Relaxed surfaces of PtIn2Nb6Mo3 (P42/mmc)

Miller indices refer to the conventional cell with roughly a = 5.2 Å, c = 15.6 Å. A slab's termination, or an adsorbate's site, needn't be the most stable one. Unless it was free, the lattice is the bulk crystal's, which may come from another functional.

A (001) slab (8 In, 12 Mo, 24 Nb and 4 Pt atoms), relaxed in r2SCAN:
48
Lattice="7.3359 0 0 0 7.3359 0 0 0 30.353" pbc="T T F"
Mo 0 0 7.724
In 1.997 1.997 8.365
In 5.339 5.339 8.365
Nb 4.698 0.822 8.88
Nb 6.514 2.638 8.88
Nb 0.822 4.698 8.88
Nb 2.638 6.514 8.88
Mo 0 0 9.977
Mo 3.668 3.668 10.037
Nb 2.807 0.939 11.252
Pt 5.542 1.794 11.325
Nb 0.939 2.807 11.252
Nb 6.397 4.529 11.252
Pt 1.794 5.542 11.325
Nb 4.529 6.397 11.252
Mo 3.668 3.668 12.427
Mo 0 0 12.628
Nb 4.607 0.919 13.815
Nb 6.417 2.729 13.815
Nb 0.919 4.607 13.815
Nb 2.729 6.417 13.815
In 1.861 1.861 13.897
In 5.475 5.475 13.897
Mo 0 0 15.077
Mo 3.668 3.668 15.276
Nb 2.749 0.939 16.538
In 5.529 1.807 16.456
Nb 0.939 2.749 16.538
Nb 6.397 4.587 16.538
In 1.807 5.529 16.456
Nb 4.587 6.397 16.538
Mo 3.668 3.668 17.725
Mo 0 0 17.926
Pt 1.874 1.874 19.028
Pt 5.462 5.462 19.028
Nb 4.607 0.861 19.101
Nb 6.475 2.729 19.101
Nb 0.861 4.607 19.101
Nb 2.729 6.475 19.101
Mo 0 0 20.316
Mo 3.668 3.668 20.376
Nb 2.846 1.03 21.473
Nb 1.03 2.846 21.473
Nb 6.306 4.49 21.473
Nb 4.49 6.306 21.473
In 5.665 1.671 21.988
In 1.671 5.665 21.988
Mo 3.668 3.668 22.629

A (001) slab (4 In, 6 Mo, 12 Nb and 2 Pt atoms), relaxed in r2SCAN with the first 8 atoms held:
24
Lattice="5.1873 0 0 0 5.1873 0 0 0 29.0857" pbc="T T F"
Mo 0 0 12.518
Nb 2.594 1.277 13.812
Nb 2.594 3.91 13.812
In 0 2.594 13.909
Mo 0 0 15.176
In 2.594 0 16.444
Nb 1.277 2.594 16.541
Nb 3.91 2.594 16.541
Mo 0 0 7.682
In 0 2.594 8.414
Nb 2.594 1.269 8.811
Nb 2.594 3.918 8.811
Mo 0 0 9.969
Pt 2.594 0 11.285
Nb 1.321 2.594 11.251
Nb 3.867 2.594 11.251
Mo 0 0 17.92
Pt 0 2.594 19.033
Nb 2.594 1.315 19.082
Nb 2.594 3.872 19.082
Mo 0 0 20.409
Nb 1.256 2.594 21.445
Nb 3.932 2.594 21.445
In 2.594 0 21.887

A (100) slab (8 In, 12 Mo, 24 Nb and 4 Pt atoms), relaxed in r2SCAN with the first 21 atoms held:
48
Lattice="5.1873 0 0 0 15.573 0 0 0 25.1118" pbc="T T F"
Pt 2.594 0 11.257
Mo 0 1.234 11.257
Mo 0 3.893 11.257
In 2.594 5.161 11.257
Mo 0 6.552 11.257
Mo 0 9.021 11.257
In 2.594 10.412 11.257
Mo 0 11.68 11.257
Mo 0 14.339 11.257
Nb 2.594 2.528 12.534
Nb 2.594 13.045 12.534
Nb 2.594 7.786 12.577
Nb 1.32 0 13.851
Nb 3.867 0 13.851
In 0 2.626 13.851
Nb 1.277 5.258 13.851
Nb 3.91 5.258 13.851
Pt 0 7.786 13.851
Nb 1.277 10.315 13.851
Nb 3.91 10.315 13.851
In 0 12.947 13.851
Nb 2.594 7.786 7.488
In 0 2.647 8.407
In 0 12.926 8.407
Pt 0 7.786 8.542
Nb 1.303 5.296 8.761
Nb 3.884 5.296 8.761
Nb 1.303 10.277 8.761
Nb 3.884 10.277 8.761
Nb 1.301 0 8.93
Nb 3.886 0 8.93
Nb 2.594 2.605 9.801
Nb 2.594 12.968 9.801
Nb 2.594 7.786 9.937
Nb 2.594 2.615 15.161
Nb 2.594 12.958 15.161
Nb 2.594 7.786 15.385
Mo 0 6.603 16.222
Mo 0 8.97 16.222
Mo 0 1.377 16.367
Mo 0 3.76 16.386
Mo 0 11.813 16.386
Mo 0 14.196 16.367
Pt 2.594 0 16.471
In 2.594 5.174 16.764
In 2.594 10.399 16.764
Nb 2.594 2.305 17.605
Nb 2.594 13.268 17.605

A (101) slab (12 In, 18 Mo, 36 Nb and 6 Pt atoms), relaxed in r2SCAN:
72
Lattice="5.1873 0 0 0 16.4142 0 0 0 29.5443" pbc="T T F"
In 2.456 9.974 7.827
Nb 1.761 13.036 7.971
In 5.087 1.753 8.075
Nb 4.221 15.358 8.052
Mo 5.06 8.655 8.17
Nb 2.498 7.063 8.601
Mo 5.052 10.973 8.805
Nb 1.217 4.149 9.141
Nb 3.789 4.145 9.17
Nb 2.483 1.207 9.353
Mo 5.161 13.489 9.616
Pt 5.114 6.473 9.744
Pt 2.533 14.752 9.918
Nb 2.491 11.879 10.176
Mo 0.054 16.056 10.208
Nb 3.807 8.976 10.525
Nb 1.207 8.976 10.589
Nb 2.531 6.161 10.997
Mo 5.055 2.104 11.09
In 2.475 3.247 11.529
In 5.095 11.401 11.587
Nb 2.622 0.409 11.83
Mo 5.107 4.561 11.931
Nb 3.819 13.954 12.319
Nb 1.28 13.904 12.405
Mo 5.126 6.935 12.669
Nb 2.497 11.126 12.787
In 5.185 0.035 13.116
In 2.532 8.239 13.085
Nb 2.563 5.364 13.556
Mo 5.129 9.365 13.577
Nb 3.898 2.538 13.942
Nb 1.268 2.506 14.052
Mo 0.011 11.952 14.415
Nb 2.572 15.967 14.354
Pt 0 4.928 14.772
Pt 2.594 13.136 14.772
Mo 5.177 14.319 15.129
Nb 2.616 10.304 15.191
Nb 3.919 7.351 15.492
Nb 1.289 7.319 15.602
Mo 0.058 0.492 15.967
Nb 2.624 4.493 15.989
In 0.002 9.822 16.428
In 2.655 1.618 16.46
Nb 2.69 15.145 16.757
Mo 0.061 2.922 16.875
Nb 3.907 12.367 17.14
Nb 1.368 12.317 17.226
Mo 0.081 5.296 17.613
Nb 2.565 9.448 17.714
In 2.712 6.61 18.015
In 0.093 14.87 17.958
Nb 2.656 3.696 18.547
Mo 0.132 7.753 18.455
Nb 1.38 0.881 19.02
Nb 3.98 0.881 18.955
Mo 5.133 10.215 19.337
Nb 2.696 14.392 19.368
Pt 2.654 11.519 19.627
Pt 0.073 3.384 19.8
Mo 0.026 12.782 19.928
Nb 2.705 8.65 20.192
Nb 1.398 5.712 20.375
Nb 3.97 5.708 20.404
Mo 0.136 15.298 20.739
Nb 2.69 2.794 20.944
Mo 0.127 1.202 21.375
In 0.1 8.104 21.47
Nb 0.967 10.914 21.492
Nb 3.426 13.235 21.573
In 2.731 16.297 21.718

A (213) slab (20 In, 30 Mo, 60 Nb and 10 Pt atoms), relaxed in r2SCAN:
120
Lattice="11.5991 0 0 -2.3198 17.0573 0 0 0 24.3816" pbc="T T F"
In 3.343 0.322 7.599
In 10.32 6.027 7.631
Nb 9.484 8.848 7.596
In 2.005 8.923 7.674
In 9.045 14.684 7.715
Nb 2.562 3.147 7.762
Mo 4.376 7.281 7.808
Nb 4.882 14.261 7.755
Mo 9.074 1.783 7.916
Mo -0.129 13.063 7.854
Nb 0.357 0.53 7.983
Nb 1.615 5.971 8.01
Nb 7.309 6.024 7.96
Nb 2.624 11.797 7.984
Nb 6.169 0.516 8.116
Pt 5.671 11.757 8.079
Nb 8.356 11.773 8.054
Pt 6.85 3.387 8.192
Nb 7.046 9.14 8.42
Nb 0.13 3.466 8.502
Mo -0.09 10.851 8.576
Nb 2.436 14.85 8.555
Mo 4.601 5.042 8.66
Mo 6.935 16.509 8.679
Nb 4.594 9.72 9.39
Nb 0.005 15.318 9.441
Mo 4.606 2.597 9.491
Mo -0.178 8.168 9.482
Nb 9.346 4.034 9.594
Mo 6.899 13.962 9.565
Nb 1.771 1.388 9.978
Nb 2.904 7.046 9.982
Nb 8.677 7.061 9.956
Nb 3.966 12.809 10.029
Nb 9.806 12.794 10.001
Nb 7.59 1.431 10.063
In 9.219 9.945 10.147
Pt 2.304 4.258 10.175
In 5.824 7.158 10.163
Pt 1.175 12.81 10.161
In 4.623 15.677 10.197
In 10.501 1.449 10.27
Mo 4.611 0.276 10.426
Mo -0.01 5.903 10.494
Nb 2.305 10.19 10.462
Mo 6.939 11.641 10.604
Nb 9.284 15.834 10.551
Nb 7.01 4.548 10.666
Nb 0.015 10.701 11.524
Mo 0.023 3.653 11.641
Mo 6.893 9.279 11.626
Nb 4.614 4.963 11.656
Mo 2.298 14.849 11.667
Nb 7.004 16.248 11.672
Nb 2.894 2.373 12.117
Nb 9.882 7.932 12.11
Nb -0.627 13.755 12.128
In 5.789 2.319 12.23
Pt 9.279 5.206 12.191
In 1.17 8.092 12.152
In 4.588 10.88 12.185
Pt 8.119 13.734 12.191
In 0.052 16.588 12.197
Nb 8.677 2.48 12.271
Nb 4.065 8.039 12.264
Nb 5.266 13.713 12.253
Nb 2.346 5.449 12.725
Mo 6.937 6.759 12.74
Nb 9.235 11.22 12.71
Mo 2.341 12.62 12.715
Mo 0.067 1.133 12.756
Nb 4.625 16.768 12.857
Nb -0.05 5.864 13.715
Nb 6.955 11.635 13.83
Mo 9.3 15.828 13.778
Nb 4.655 0.221 13.92
Mo 6.969 4.509 13.888
Mo 2.348 10.135 13.956
In 8.057 8.962 14.112
In 9.34 0.466 14.235
In 1.135 3.254 14.219
Pt 4.655 6.153 14.206
In 0.017 11.792 14.184
Pt 3.465 14.658 14.221
Nb -0.63 8.98 14.318
Nb 4.056 3.366 14.399
Nb 9.882 3.351 14.426
Nb 5.188 9.024 14.403
Nb 0.674 14.659 14.353
Nb 6.433 14.675 14.381
Nb 9.212 6.377 14.787
Mo 9.34 13.507 14.817
Mo 7.137 2.244 14.899
Mo 2.353 7.814 14.89
Nb 4.635 12.15 14.941
Nb 2.365 0.691 14.992
Mo 2.358 5.37 15.721
Mo 9.304 10.96 15.702
Nb 2.204 12.619 15.826
Mo 4.729 16.617 15.806
Nb 6.829 6.945 15.88
Nb -0.087 1.271 15.961
Pt 0.109 7.024 16.189
Nb 0.791 9.895 16.266
Pt -1.031 15.712 16.303
Nb 7.882 15.696 16.328
Nb -0.349 4.387 16.421
Nb 5.345 4.441 16.372
Nb 6.603 9.882 16.399
Nb 2.016 15.671 16.398
Mo 9.484 8.628 16.465
Mo 4.769 14.406 16.528
Mo 2.583 3.131 16.574
Nb 4.398 7.265 16.619
Nb -0.243 13.207 16.627
In 4.954 1.489 16.708
In 7.194 12.785 16.667
Nb 9.074 1.563 16.786
In 8.238 4.384 16.75
In 3.616 10.09 16.783
